Relaxed point defects in Sn2O3 (P21/c)

Each is one defect in a periodic cell, named by the atoms that it adds and removes. Nearby atoms may have rearranged, and its site needn't be the most stable one. Unless it was free, the lattice is the bulk crystal's, which may come from another functional.

One interstitial Sn atom (O48Sn33, charge -2), loosely relaxed in r2SCAN+rVV10:
81
Lattice="1.2419 9.6172 -5.6077 -1.2419 9.6172 5.6077 9.8067 0 5.5218" pbc="T T T"
O 1.649 8.735 -4.703
Sn 2.103 7.223 -3.386
Sn 2.103 12.007 -3.432
O 2.57 10.527 -2.063
O 2.599 5.759 -2.03
O 0.971 8.146 -1.921
O 0.966 12.945 -1.944
Sn 4.454 9.639 -1.803
Sn 1.491 4.799 -0.588
Sn 1.424 9.638 -0.596
Sn 1.47 14.441 -0.617
O 3.364 3.934 -0.342
O 3.297 8.76 -0.268
O 3.321 13.635 -0.305
O 7.75 10.495 0.176
Sn 9.621 9.619 0.509
O 1.935 11.149 0.675
O 2.087 1.497 0.763
O 1.973 6.26 0.775
O 1.95 15.864 0.792
O 0.327 3.88 0.851
O 0.28 8.712 0.862
Sn 3.897 12.018 0.878
O 0.338 13.512 0.857
Sn 3.868 7.154 0.959
Sn 3.844 16.719 0.993
Sn 3.992 2.516 1.082
Sn 6.59 9.623 1.716
Sn 6.572 4.783 1.782
O 10.077 11.116 1.828
Sn 6.555 14.43 1.793
O 10.081 6.314 1.852
O 8.448 13.502 1.938
O 8.474 8.736 1.978
Sn 0.847 7.246 2.204
Sn 0.841 12.034 2.172
O 2.701 12.942 2.419
O 2.61 3.326 2.523
O 2.716 8.068 2.474
O 2.745 17.647 2.571
O 7.058 11.24 2.937
O 7.082 1.585 3.047
O 7.211 6.302 2.989
Sn 3.376 9.967 2.995
O 7.099 15.938 3.097
Sn 8.946 7.253 3.343
Sn 8.945 12.036 3.295
O 1.406 10.56 3.496
O 1.348 5.793 3.564
Sn 3.234 4.846 3.74
O -0.257 8.164 3.694
O -0.262 12.948 3.658
Sn 3.249 14.449 3.722
Sn 5.808 7.108 4.414
Sn 5.957 12.174 4.508
Sn 5.944 2.496 4.574
O 9.394 10.522 4.614
Sn 5.905 16.854 4.647
O 7.839 3.382 4.748
O 9.483 5.768 4.673
O 7.855 13.011 4.724
O 9.464 15.363 4.659
O 7.713 8.14 4.753
O 7.869 17.719 4.853
Sn 0.363 9.631 5.027
O 2.094 8.666 5.415
Sn 4.326 9.622 5.554
O 6.468 10.593 5.686
O 6.476 15.228 5.819
O 6.439 5.705 5.854
Sn 8.316 4.848 6.107
Sn 8.196 9.621 6.099
Sn 8.332 14.436 6.135
O 8.816 11.094 7.43
O 8.821 6.315 7.467
O 7.15 8.711 7.641
O 7.216 13.459 7.559
Sn 5.175 9.297 8.159
Sn 7.716 12.011 8.923
Sn 7.717 7.228 8.954
O 8.278 10.541 10.262

One interstitial Sn atom (O48Sn33, charge +3, atomic moments summing to 0.8 μB), loosely relaxed in r2SCAN+rVV10:
81
Lattice="1.2419 9.6172 -5.6077 -1.2419 9.6172 5.6077 9.8067 0 5.5218" pbc="T T T"
O 1.59 8.644 -4.754
Sn 2.078 7.189 -3.4
Sn 2.079 12 -3.384
O 2.616 5.794 -1.987
O 2.617 10.568 -2.016
O 0.955 8.157 -1.949
Sn 4.488 9.624 -1.903
O 0.953 12.957 -1.943
Sn 1.491 4.831 -0.569
Sn 1.469 9.621 -0.6
Sn 1.478 14.396 -0.576
O 3.377 3.937 -0.318
O 3.357 8.738 -0.342
O 3.359 13.521 -0.349
O 7.704 10.428 0.151
Sn 9.579 9.587 0.543
O 1.975 1.415 0.787
O 2.064 6.244 0.819
O 2.012 11.039 0.789
O 0.282 13.429 0.827
O 1.99 15.821 0.808
Sn 3.788 2.355 0.915
O 0.363 3.849 0.855
O 0.372 8.669 0.877
Sn 3.85 11.997 0.931
Sn 3.852 16.766 0.945
Sn 3.865 7.272 0.953
Sn 6.147 5.337 1.667
Sn 6.554 9.529 1.683
Sn 6.591 14.501 1.747
O 10.044 6.233 1.896
O 8.41 8.617 1.921
O 10.057 11.074 1.882
O 8.41 13.47 1.95
Sn 0.886 7.193 2.225
Sn 0.854 11.997 2.198
O 2.686 12.936 2.431
O 2.727 3.25 2.462
O 2.767 8.096 2.503
O 2.719 17.675 2.467
O 7.122 11.085 2.932
O 7.086 15.988 3.047
O 7.01 6.452 3.09
Sn 8.941 7.227 3.351
Sn 8.941 12.024 3.353
O 1.391 5.755 3.611
O 1.397 10.58 3.611
Sn 3.244 4.809 3.727
O -0.228 8.111 3.695
Sn 5.771 12.378 3.728
O -0.228 12.977 3.68
Sn 3.212 14.466 3.707
Sn 3.275 9.654 3.776
Sn 5.919 2.439 4.629
Sn 5.94 16.895 4.565
O 9.448 5.735 4.68
Sn 5.931 7.332 4.675
O 9.441 10.581 4.72
O 7.635 12.988 4.69
O 9.437 15.316 4.698
O 7.813 17.801 4.721
O 7.807 3.33 4.781
O 7.817 8.202 4.779
Sn 0.258 9.581 5.017
O 2.147 8.74 5.309
O 6.478 5.701 5.841
O 6.416 15.355 5.877
O 6.369 10.372 5.99
Sn 8.277 14.412 6.133
Sn 8.346 4.793 6.154
Sn 8.344 9.604 6.173
Sn 5.679 12.205 6.595
O 8.873 6.237 7.507
O 8.817 11.069 7.526
O 7.16 13.335 7.516
O 7.273 8.578 7.598
Sn 5.354 9.255 7.567
O 5.795 11.223 8.506
Sn 7.762 7.167 8.985
Sn 7.788 12.04 9.051
O 8.22 10.515 10.294

One interstitial Sn atom (O48Sn33, charge +1, atomic moments summing to 0.7 μB), loosely relaxed in r2SCAN+rVV10:
81
Lattice="1.2419 9.6172 -5.6077 -1.2419 9.6172 5.6077 9.8067 0 5.5218" pbc="T T T"
O 1.585 8.644 -4.753
Sn 2.083 7.192 -3.395
Sn 2.066 12.019 -3.386
O 2.613 5.792 -1.99
O 0.947 8.166 -1.958
O 2.596 10.589 -2.024
O 0.933 12.973 -1.951
Sn 4.472 9.647 -1.892
Sn 1.498 4.834 -0.56
Sn 1.452 9.641 -0.603
Sn 1.481 14.397 -0.569
O 3.313 8.765 -0.365
O 3.365 3.937 -0.31
O 3.337 13.502 -0.347
O 7.711 10.435 0.157
Sn 9.572 9.58 0.535
O 1.93 1.43 0.783
O 2.051 6.257 0.817
O 2.019 11.047 0.797
O 0.302 13.44 0.843
O 1.996 15.834 0.808
Sn 3.781 2.338 0.931
O 0.35 3.86 0.853
O 0.365 8.668 0.872
Sn 3.862 16.802 0.947
Sn 3.863 7.319 0.954
Sn 3.874 12.008 0.953
Sn 6.499 14.507 1.638
Sn 6.099 5.29 1.691
Sn 6.55 9.553 1.696
O 10.057 6.237 1.885
O 8.407 8.613 1.911
O 10.048 11.077 1.872
O 8.365 13.463 1.912
Sn 0.879 7.194 2.231
Sn 0.869 12.003 2.206
O 2.694 12.951 2.44
O 2.701 3.276 2.469
O 2.726 8.111 2.508
O 2.704 17.703 2.472
O 7.128 11.047 2.99
O 7.081 15.936 3.037
O 7.035 6.44 3.078
Sn 8.942 7.215 3.336
Sn 8.916 12.037 3.33
O 1.389 5.755 3.62
O 1.393 10.585 3.611
O -0.24 8.101 3.706
Sn 5.764 12.431 3.733
O -0.214 12.965 3.697
Sn 3.226 14.47 3.739
Sn 3.252 4.814 3.759
Sn 3.28 9.664 3.775
Sn 5.938 2.419 4.581
Sn 5.952 7.337 4.646
Sn 5.938 16.843 4.562
O 9.46 5.734 4.675
O 9.443 10.6 4.719
O 7.684 13.004 4.687
O 9.449 15.318 4.715
O 7.814 17.771 4.728
O 7.821 3.321 4.774
O 7.84 8.207 4.764
Sn 0.252 9.587 5.015
O 2.131 8.764 5.308
O 6.542 5.754 5.821
O 6.415 15.323 5.894
O 6.389 10.317 6.019
Sn 8.33 4.792 6.144
Sn 8.276 14.397 6.138
Sn 8.341 9.604 6.168
Sn 5.679 12.205 6.558
O 8.885 6.214 7.518
O 8.852 11.047 7.535
O 7.231 13.319 7.529
O 7.298 8.549 7.607
Sn 5.385 9.257 7.586
O 5.859 11.163 8.542
Sn 7.749 7.132 8.979
Sn 7.798 12.03 9.036
O 8.217 10.505 10.288

One interstitial Sn atom (O48Sn33, charge -1, atomic moments summing to 0.6 μB), loosely relaxed in r2SCAN+rVV10:
81
Lattice="1.2419 9.6172 -5.6077 -1.2419 9.6172 5.6077 9.8067 0 5.5218" pbc="T T T"
O 1.651 8.73 -4.711
Sn 2.09 7.224 -3.387
Sn 2.116 12.015 -3.425
O 2.581 10.539 -2.062
O 2.595 5.76 -2.035
O 0.958 8.145 -1.923
O 0.98 12.948 -1.947
Sn 4.456 9.632 -1.808
Sn 1.476 4.808 -0.605
Sn 1.423 9.642 -0.605
Sn 1.473 14.445 -0.62
O 3.353 3.949 -0.348
O 3.295 8.764 -0.274
O 3.335 13.648 -0.323
O 7.751 10.492 0.179
Sn 9.623 9.616 0.515
O 1.941 11.145 0.679
O 2.07 1.496 0.757
O 1.96 6.265 0.757
O 1.95 15.861 0.796
O 0.346 3.884 0.855
Sn 3.852 7.146 0.922
O 0.288 8.72 0.864
Sn 3.9 12.034 0.86
O 0.34 13.514 0.852
Sn 3.943 2.5 1.015
Sn 3.829 16.726 1.001
Sn 6.59 9.629 1.717
Sn 6.571 4.757 1.79
O 10.089 11.115 1.83
Sn 6.561 14.424 1.805
O 10.066 6.312 1.856
O 8.451 13.5 1.943
O 8.465 8.723 1.973
Sn 0.846 7.246 2.195
Sn 0.838 12.04 2.168
O 2.706 12.936 2.418
O 2.669 3.319 2.511
O 2.73 8.046 2.471
O 2.732 17.646 2.573
O 7.072 11.237 2.937
O 7.071 1.599 3.047
O 7.141 6.32 3.003
Sn 3.349 9.962 2.959
O 7.096 15.943 3.098
Sn 8.932 7.245 3.335
Sn 8.958 12.035 3.295
O 1.401 10.566 3.499
O 1.348 5.791 3.552
Sn 3.234 4.878 3.73
O -0.252 8.158 3.689
O -0.264 12.95 3.658
Sn 3.242 14.454 3.711
Sn 5.86 7.136 4.495
Sn 5.977 12.162 4.505
Sn 5.952 2.5 4.599
O 9.394 10.528 4.62
O 9.46 5.76 4.664
O 7.858 13.014 4.72
O 9.464 15.362 4.665
Sn 5.9 16.836 4.663
O 7.846 3.376 4.761
O 7.733 8.144 4.76
O 7.862 17.726 4.842
Sn 0.354 9.624 5.017
O 2.102 8.678 5.412
Sn 4.311 9.626 5.593
O 6.465 10.584 5.698
O 6.466 15.219 5.839
O 6.45 5.691 5.862
Sn 8.329 4.834 6.122
Sn 8.208 9.631 6.109
Sn 8.332 14.43 6.138
O 8.813 11.1 7.435
O 8.824 6.31 7.466
O 7.16 8.698 7.632
O 7.215 13.465 7.572
Sn 5.209 9.296 8.18
Sn 7.716 12.01 8.931
Sn 7.723 7.219 8.958
O 8.273 10.535 10.258

One interstitial O atom (O49Sn32, charge +2), loosely relaxed in r2SCAN+rVV10:
81
Lattice="1.2419 9.6172 -5.6077 -1.2419 9.6172 5.6077 9.8067 0 5.5218" pbc="T T T"
O 1.606 8.671 -4.778
Sn 2.097 7.204 -3.427
Sn 2.063 12.014 -3.38
O 2.659 5.777 -2.043
O 0.973 8.145 -1.965
O 2.632 10.609 -2.01
O 0.927 12.969 -1.961
Sn 4.495 9.646 -1.869
Sn 1.455 4.854 -0.652
Sn 1.482 9.617 -0.611
Sn 1.471 14.425 -0.603
O 3.36 3.956 -0.385
O 3.356 8.743 -0.358
O 3.332 13.506 -0.366
O 7.709 10.496 0.23
Sn 9.575 9.604 0.493
O 2.041 1.384 0.833
O 0.383 3.853 0.843
O 2.022 6.229 0.755
O 0.366 8.648 0.838
O 2.018 11.026 0.804
O 0.334 13.465 0.838
O 2.045 15.858 0.779
Sn 3.693 2.502 0.882
Sn 3.881 7.207 0.919
Sn 3.879 11.986 0.927
Sn 3.88 16.85 0.989
Sn 6.555 9.573 1.722
Sn 6.54 4.794 1.782
Sn 6.552 14.399 1.759
O 10.085 6.245 1.87
O 8.425 8.647 1.914
O 10.067 11.068 1.865
O 8.391 13.423 1.913
Sn 0.868 7.169 2.18
Sn 0.874 12.011 2.199
O 2.724 8.076 2.45
O 2.741 12.921 2.441
O 2.779 3.277 2.49
O 2.712 17.734 2.461
O 7.032 11.104 3.04
O 7.082 1.482 3.062
O 7.061 6.334 3.052
O 7.089 15.901 3.055
Sn 8.94 7.22 3.298
Sn 8.906 12.003 3.319
O 1.391 5.74 3.569
O -0.264 8.142 3.622
O -0.26 12.965 3.648
Sn 3.298 9.606 3.712
O 1.456 10.639 3.661
Sn 3.282 14.46 3.682
Sn 3.264 4.853 3.809
Sn 5.94 2.421 4.579
Sn 5.955 7.236 4.595
Sn 5.886 11.953 4.578
Sn 5.947 16.83 4.553
O 7.814 3.345 4.732
O 9.435 5.744 4.659
O 7.812 8.161 4.739
O 9.459 10.556 4.674
O 7.72 12.971 4.728
O 9.454 15.362 4.671
O 7.804 17.781 4.726
Sn 0.259 9.585 4.974
O 2.149 8.715 5.254
O 6.453 5.67 5.844
O 6.52 10.472 5.821
O 6.445 15.315 5.869
Sn 8.326 4.774 6.122
Sn 8.355 9.576 6.135
Sn 8.306 14.406 6.112
O 4.142 11.244 6.165
Sn 5.294 9.687 7.305
O 8.835 6.249 7.462
O 7.141 8.639 7.525
O 8.866 11.043 7.496
O 7.16 13.433 7.53
Sn 7.699 7.208 8.908
Sn 7.717 12.013 8.92
O 8.255 10.559 10.281

One interstitial O atom (O49Sn32, charge -2), loosely relaxed in r2SCAN+rVV10:
81
Lattice="1.2419 9.6172 -5.6077 -1.2419 9.6172 5.6077 9.8067 0 5.5218" pbc="T T T"
O 1.612 8.682 -4.744
Sn 2.125 7.19 -3.386
Sn 2.083 11.999 -3.405
O 2.645 5.746 -1.989
O 2.637 10.569 -2.018
O 0.984 8.143 -1.947
Sn 4.524 9.631 -1.86
O 0.941 12.947 -1.937
Sn 1.507 4.764 -0.572
Sn 1.496 9.625 -0.595
Sn 1.471 14.413 -0.58
O 3.377 3.854 -0.282
O 3.34 8.723 -0.333
O 3.335 13.548 -0.265
O 7.734 10.504 0.195
Sn 9.583 9.604 0.494
O 2.086 1.427 0.845
O 0.296 3.803 0.802
O 1.984 6.211 0.789
O 2.001 11.081 0.772
O 2 15.855 0.804
O 0.377 8.678 0.865
O 0.34 13.489 0.874
Sn 3.88 16.83 0.898
Sn 3.858 7.181 0.955
Sn 3.894 11.979 0.994
Sn 3.982 2.423 1.187
Sn 6.554 4.841 1.748
Sn 6.545 9.607 1.706
Sn 6.548 14.391 1.762
O 10.097 6.271 1.854
O 8.435 8.653 1.918
O 10.069 11.061 1.874
O 8.421 13.45 1.917
Sn 0.876 7.207 2.236
Sn 0.871 12.018 2.22
O 2.511 3.457 2.514
O 2.735 8.009 2.488
O 2.724 12.912 2.489
O 2.737 17.718 2.46
O 7.074 11.109 3.031
O 7.101 15.913 3.046
O 7.083 6.362 3.056
Sn 8.96 7.214 3.305
Sn 8.92 12.013 3.324
O -0.293 8.192 3.64
O 1.397 10.601 3.593
O 1.36 5.814 3.668
Sn 3.344 9.754 3.72
O -0.281 12.961 3.653
Sn 3.219 4.843 3.805
Sn 3.285 14.395 3.82
Sn 5.888 2.373 4.469
Sn 5.942 16.866 4.528
O 9.472 5.725 4.646
Sn 5.956 7.269 4.606
Sn 5.851 12.007 4.568
O 7.755 3.371 4.687
O 7.848 8.16 4.745
O 9.472 10.539 4.667
O 7.813 12.976 4.739
O 9.465 15.377 4.657
O 7.824 17.785 4.724
Sn 0.291 9.641 5.028
O 2.098 8.668 5.168
O 3.938 10.752 5.541
O 6.464 5.692 5.848
O 6.546 10.518 5.831
O 6.485 15.355 5.846
Sn 8.314 4.788 6.087
Sn 8.344 9.6 6.14
Sn 8.319 14.422 6.093
Sn 5.189 9.646 7.208
O 8.862 6.245 7.463
O 7.174 8.618 7.485
O 8.855 11.081 7.48
O 7.186 13.49 7.539
O 5.846 11.121 8.585
Sn 7.706 7.23 8.885
Sn 7.688 12.022 8.905
O 8.248 10.582 10.291

One interstitial O atom (O49Sn32, charge +1, atomic moments summing to 0.8 μB), loosely relaxed in r2SCAN+rVV10:
81
Lattice="1.2419 9.6172 -5.6077 -1.2419 9.6172 5.6077 9.8067 0 5.5218" pbc="T T T"
O 1.603 8.674 -4.777
Sn 2.101 7.204 -3.43
Sn 2.06 12.011 -3.376
O 2.648 5.775 -2.049
O 0.973 8.141 -1.965
O 2.63 10.598 -2.013
O 0.935 12.966 -1.955
Sn 4.501 9.637 -1.872
Sn 1.457 4.853 -0.655
Sn 1.484 9.611 -0.607
Sn 1.476 14.429 -0.601
O 3.36 3.96 -0.389
O 3.356 8.737 -0.357
O 3.333 13.512 -0.359
O 7.71 10.49 0.235
Sn 9.57 9.603 0.493
O 2.017 1.393 0.823
O 0.384 3.852 0.842
O 2.018 6.228 0.753
O 0.359 8.649 0.839
O 2.016 11.028 0.798
O 0.342 13.473 0.843
O 2.04 15.861 0.777
Sn 3.676 2.504 0.884
Sn 3.886 7.204 0.926
Sn 3.886 11.985 0.929
Sn 3.892 16.855 0.967
Sn 6.552 9.578 1.746
Sn 6.541 4.787 1.773
Sn 6.551 14.392 1.767
O 10.085 6.248 1.864
O 8.429 8.642 1.913
O 10.069 11.065 1.865
O 8.407 13.426 1.919
Sn 0.87 7.173 2.181
Sn 0.874 12.01 2.196
O 2.718 8.073 2.45
O 2.735 12.915 2.44
O 2.762 3.271 2.493
O 2.713 17.73 2.457
O 7.067 6.325 3.046
O 7.062 11.101 3.048
O 7.088 1.491 3.068
O 7.093 15.906 3.056
Sn 8.938 7.216 3.296
Sn 8.912 12.003 3.323
O 1.389 5.741 3.568
O -0.266 8.14 3.622
O -0.264 12.964 3.647
Sn 3.299 9.613 3.717
O 1.439 10.639 3.652
Sn 3.289 14.469 3.661
Sn 3.267 4.852 3.806
Sn 5.939 2.417 4.585
Sn 5.95 7.227 4.597
Sn 5.884 11.99 4.575
Sn 5.945 16.838 4.552
O 7.819 3.344 4.736
O 9.436 5.742 4.658
O 7.815 8.158 4.733
O 9.467 10.55 4.673
O 7.762 12.972 4.734
O 9.462 15.37 4.669
O 7.811 17.779 4.727
Sn 0.253 9.587 4.971
O 2.127 8.723 5.247
O 6.463 5.666 5.85
O 6.509 10.48 5.824
O 6.449 15.311 5.861
Sn 8.326 4.774 6.122
Sn 8.341 9.583 6.125
Sn 8.311 14.407 6.106
O 4.089 11.212 6.215
Sn 5.28 9.683 7.318
O 8.843 6.244 7.464
O 7.16 8.64 7.524
O 8.864 11.049 7.489
O 7.168 13.442 7.532
Sn 7.698 7.21 8.901
Sn 7.712 12.012 8.914
O 8.249 10.558 10.278

One interstitial O atom (O49Sn32, charge -1, atomic moments summing to 0.7 μB), loosely relaxed in r2SCAN+rVV10:
81
Lattice="1.2419 9.6172 -5.6077 -1.2419 9.6172 5.6077 9.8067 0 5.5218" pbc="T T T"
O 1.612 8.685 -4.75
Sn 2.116 7.196 -3.399
Sn 2.085 12 -3.401
O 2.641 5.757 -2.009
O 0.978 8.142 -1.952
O 2.633 10.571 -2.021
Sn 4.511 9.621 -1.872
O 0.955 12.954 -1.947
Sn 1.49 4.798 -0.598
Sn 1.493 9.616 -0.596
Sn 1.476 14.42 -0.589
O 3.366 3.896 -0.322
O 3.351 8.725 -0.34
O 3.34 13.543 -0.295
O 7.726 10.495 0.215
Sn 9.579 9.602 0.5
O 2.074 1.432 0.829
O 0.33 3.825 0.821
O 1.998 6.22 0.784
O 2.009 11.065 0.776
O 2.005 15.849 0.8
O 0.361 8.669 0.851
O 0.348 13.484 0.866
Sn 3.883 16.814 0.918
Sn 3.866 7.197 0.965
Sn 3.891 11.987 0.97
Sn 3.884 2.477 1.067
Sn 6.556 4.809 1.745
Sn 6.552 9.6 1.741
Sn 6.551 14.394 1.771
O 10.091 6.267 1.856
O 8.434 8.644 1.917
O 10.076 11.063 1.87
O 8.425 13.446 1.924
Sn 0.875 7.208 2.22
Sn 0.874 12.009 2.213
O 2.605 3.389 2.509
O 2.724 8.056 2.475
O 2.732 12.902 2.479
O 2.732 17.709 2.458
O 7.078 1.522 2.997
O 7.073 6.331 3.049
O 7.086 11.115 3.04
O 7.097 15.92 3.053
Sn 8.949 7.211 3.304
Sn 8.932 12.013 3.324
O 1.374 5.791 3.632
O -0.288 8.179 3.638
O 1.414 10.597 3.603
O -0.273 12.958 3.653
Sn 3.239 4.851 3.805
Sn 3.323 9.701 3.788
Sn 3.283 14.425 3.761
Sn 5.919 2.392 4.526
Sn 5.943 16.865 4.544
Sn 5.943 7.243 4.6
Sn 5.884 12.033 4.567
O 7.786 3.363 4.71
O 9.461 5.733 4.653
O 7.824 8.163 4.729
O 9.474 10.543 4.666
O 7.824 12.976 4.743
O 9.468 15.378 4.662
O 7.822 17.787 4.727
Sn 0.276 9.627 5.01
O 2.087 8.66 5.196
O 3.847 10.838 5.629
O 6.517 10.514 5.833
O 6.473 15.336 5.848
O 6.469 5.685 5.856
Sn 8.323 4.787 6.107
Sn 8.333 9.603 6.124
Sn 8.325 14.42 6.1
Sn 5.226 9.631 7.265
O 8.861 6.248 7.468
O 7.179 8.629 7.497
O 8.857 11.072 7.481
O 7.184 13.478 7.537
Sn 7.706 7.226 8.89
Sn 7.697 12.019 8.907
O 8.245 10.576 10.289

Sn in place of one O atom (O47Sn33, charge +2), loosely relaxed in r2SCAN+rVV10:
80
Lattice="1.2419 9.6172 -5.6077 -1.2419 9.6172 5.6077 9.8067 0 5.5218" pbc="T T T"
O 1.552 8.662 -4.762
Sn 1.977 11.923 -3.481
Sn 2.074 7.2 -3.426
O 3.898 8.144 -3.133
O 2.599 5.77 -2.06
O 0.961 8.179 -1.964
O 2.659 10.676 -2.026
O 0.944 12.944 -1.99
Sn 4.509 9.633 -1.866
Sn 1.462 4.833 -0.632
Sn 1.473 9.648 -0.61
Sn 1.432 14.423 -0.613
O 3.355 4.003 -0.307
O 3.329 8.771 -0.337
O 3.3 13.587 -0.305
O 7.646 10.479 0.266
Sn 9.519 9.561 0.501
O 1.952 6.276 0.709
O 2.002 1.452 0.78
O 2.016 11.061 0.791
O 2 15.877 0.772
O 0.381 3.874 0.884
Sn 3.836 7.17 0.871
O 0.344 8.7 0.855
Sn 3.877 12.033 0.933
O 0.323 13.485 0.86
Sn 3.881 16.854 1.018
Sn 6.496 9.572 1.821
Sn 6.518 14.408 1.773
Sn 6.61 4.861 1.857
O 10.037 6.276 1.87
O 8.379 8.64 1.934
O 9.991 11.036 1.852
O 8.382 13.433 1.919
Sn 0.806 7.184 2.153
Sn 0.87 12.012 2.192
O 2.696 7.967 2.466
O 2.739 12.868 2.523
Sn 4.256 3.303 2.58
O 7.163 1.459 3.111
O 7.041 6.386 3.095
O 7.049 11.133 3.068
O 7.046 15.914 3.074
Sn 8.939 7.243 3.339
Sn 8.902 12.024 3.33
O 1.297 5.746 3.536
O -0.32 8.156 3.607
Sn 3.35 9.456 3.69
O 1.421 10.648 3.694
O -0.255 12.946 3.671
Sn 3.246 14.513 3.68
Sn 3.216 5.405 4.242
Sn 6.04 2.353 4.599
Sn 5.924 12.06 4.589
Sn 5.864 16.833 4.56
O 9.421 5.722 4.659
Sn 5.933 7.295 4.684
O 9.452 10.579 4.682
O 9.422 15.374 4.673
O 7.743 17.775 4.73
O 7.828 3.347 4.769
O 7.817 8.194 4.759
O 7.784 13.002 4.75
Sn 0.203 9.549 4.992
O 2.082 8.699 5.255
Sn 2.637 11.632 5.593
O 6.434 5.663 5.845
O 6.463 10.538 5.876
O 6.387 15.281 5.877
Sn 8.305 4.799 6.141
Sn 8.314 9.623 6.14
Sn 8.3 14.425 6.13
Sn 5.273 9.644 7.367
O 8.785 6.271 7.46
O 7.117 8.632 7.514
O 8.858 11.066 7.499
O 7.158 13.464 7.581
Sn 7.65 7.215 8.913
Sn 7.74 12.006 8.944
O 8.215 10.547 10.315

Sn in place of one O atom (O47Sn33, charge +4), loosely relaxed in r2SCAN+rVV10:
80
Lattice="1.2419 9.6172 -5.6077 -1.2419 9.6172 5.6077 9.8067 0 5.5218" pbc="T T T"
O 1.544 8.661 -4.758
Sn 1.944 11.903 -3.486
Sn 2.051 7.196 -3.418
O 2.605 5.793 -2.034
O 0.958 8.192 -1.967
O 2.662 10.685 -2.022
O 0.943 12.947 -2.002
Sn 4.509 9.65 -1.874
Sn 1.454 4.834 -0.637
Sn 1.482 9.658 -0.608
Sn 1.424 14.405 -0.62
O 3.347 8.775 -0.352
O 3.36 3.967 -0.348
O 3.318 13.588 -0.312
O 7.615 10.477 0.247
Sn 9.495 9.548 0.502
O 1.977 1.416 0.803
O 1.992 6.228 0.756
Sn 3.862 7.169 0.845
O 0.361 8.683 0.84
O 2.023 11.041 0.831
O 0.32 13.472 0.847
O 1.979 15.856 0.793
O 0.383 3.852 0.873
Sn 3.883 12.02 0.945
Sn 3.797 16.864 0.996
Sn 6.653 4.877 1.834
Sn 6.478 9.591 1.818
Sn 6.545 14.395 1.789
O 10.026 6.267 1.878
O 8.343 8.628 1.921
O 9.964 11.016 1.861
O 8.392 13.424 1.911
Sn 0.826 7.184 2.146
Sn 0.877 12.036 2.205
Sn 4.232 3.435 2.548
O 2.742 7.975 2.477
O 2.746 12.894 2.502
O 2.681 17.739 2.471
O 7.092 1.466 3.033
O 7.047 6.373 3.098
O 7.027 11.142 3.069
O 7.053 15.922 3.063
Sn 8.939 7.253 3.339
Sn 8.889 12.023 3.336
O 1.345 5.824 3.618
O -0.301 8.18 3.587
Sn 3.376 9.431 3.725
O -0.273 12.951 3.666
Sn 3.25 14.526 3.662
O 1.511 10.74 3.813
Sn 3.212 5.409 4.314
Sn 6.006 2.335 4.564
Sn 5.918 12.05 4.602
Sn 5.876 16.844 4.551
O 9.428 0.942 4.711
O 7.786 3.347 4.732
O 9.423 5.736 4.671
Sn 5.955 7.274 4.669
O 7.797 8.204 4.749
O 9.458 10.588 4.693
O 7.763 13.012 4.739
O 9.436 15.378 4.676
O 7.752 17.782 4.708
Sn 0.167 9.556 4.987
O 2.073 8.727 5.268
Sn 2.556 11.622 5.628
O 6.447 5.679 5.859
O 6.467 10.516 5.871
O 6.4 15.292 5.864
Sn 8.31 4.787 6.133
Sn 8.336 9.624 6.141
Sn 8.307 14.426 6.119
Sn 5.306 9.567 7.332
O 8.822 6.239 7.483
O 7.144 8.612 7.5
O 8.889 11.032 7.538
O 7.157 13.441 7.55
Sn 7.669 7.202 8.909
Sn 7.716 11.997 8.928

Sn in place of one O atom (O47Sn33, charge -2), loosely relaxed in r2SCAN+rVV10:
80
Lattice="1.2419 9.6172 -5.6077 -1.2419 9.6172 5.6077 9.8067 0 5.5218" pbc="T T T"
O 1.583 8.659 -4.77
Sn 2.093 7.219 -3.407
Sn 2.24 12.029 -3.34
O 3.934 8.095 -3.094
O 2.58 5.734 -2.084
O 2.585 10.37 -2.043
O 0.943 8.092 -1.92
O 0.947 12.932 -1.875
Sn 4.53 9.56 -1.738
Sn 1.477 4.782 -0.618
Sn 1.465 9.567 -0.584
Sn 1.446 14.434 -0.574
O 3.373 3.973 -0.413
O 3.309 8.68 -0.2
O 3.32 13.708 -0.191
O 7.722 10.423 0.259
Sn 9.582 9.598 0.533
O 2.015 1.43 0.615
O 1.94 6.269 0.716
O 1.981 11.099 0.702
O 2.002 15.91 0.773
O 0.366 3.902 0.875
O 0.325 8.699 0.9
Sn 3.875 12.026 0.851
O 0.338 13.507 0.908
Sn 3.846 7.086 0.98
Sn 3.921 16.846 1.005
Sn 6.543 14.37 1.729
Sn 6.553 4.789 1.804
O 10.059 6.283 1.841
Sn 6.543 9.555 1.771
O 10.151 11.101 1.848
O 8.44 8.655 1.974
O 8.435 13.46 1.957
Sn 0.818 7.188 2.185
Sn 0.87 11.981 2.184
O 2.747 12.819 2.491
O 2.719 7.922 2.561
Sn 3.665 2.995 2.922
O 7.114 11.1 3.04
O 7.063 15.911 3.045
O 7.037 1.607 3.135
O 7.034 6.372 3.076
Sn 8.926 7.192 3.319
Sn 8.981 11.996 3.311
O 1.356 10.442 3.445
O 1.262 5.735 3.542
O -0.324 8.125 3.641
Sn 3.235 14.472 3.649
Sn 3.29 9.608 3.722
O -0.247 12.888 3.68
Sn 3.248 5.435 4.124
Sn 5.945 12.047 4.519
O 9.446 5.722 4.641
Sn 5.884 16.795 4.569
Sn 5.936 7.299 4.668
O 9.439 10.517 4.669
O 9.428 15.364 4.667
Sn 5.974 2.519 4.836
O 7.892 3.372 4.784
O 7.836 8.163 4.785
O 7.825 12.948 4.75
O 7.764 17.762 4.766
Sn 0.234 9.572 4.958
O 2.1 8.673 5.238
O 6.476 5.688 5.855
O 6.434 10.546 5.873
O 6.46 15.276 5.859
Sn 2.75 11.739 5.985
Sn 8.348 4.805 6.146
Sn 8.287 9.626 6.137
Sn 8.312 14.407 6.125
O 8.778 6.313 7.447
Sn 5.235 9.723 7.437
O 8.816 11.093 7.454
O 7.103 8.69 7.561
O 7.208 13.479 7.586
Sn 7.646 7.225 8.927
Sn 7.696 12.012 8.939
O 8.186 10.489 10.227
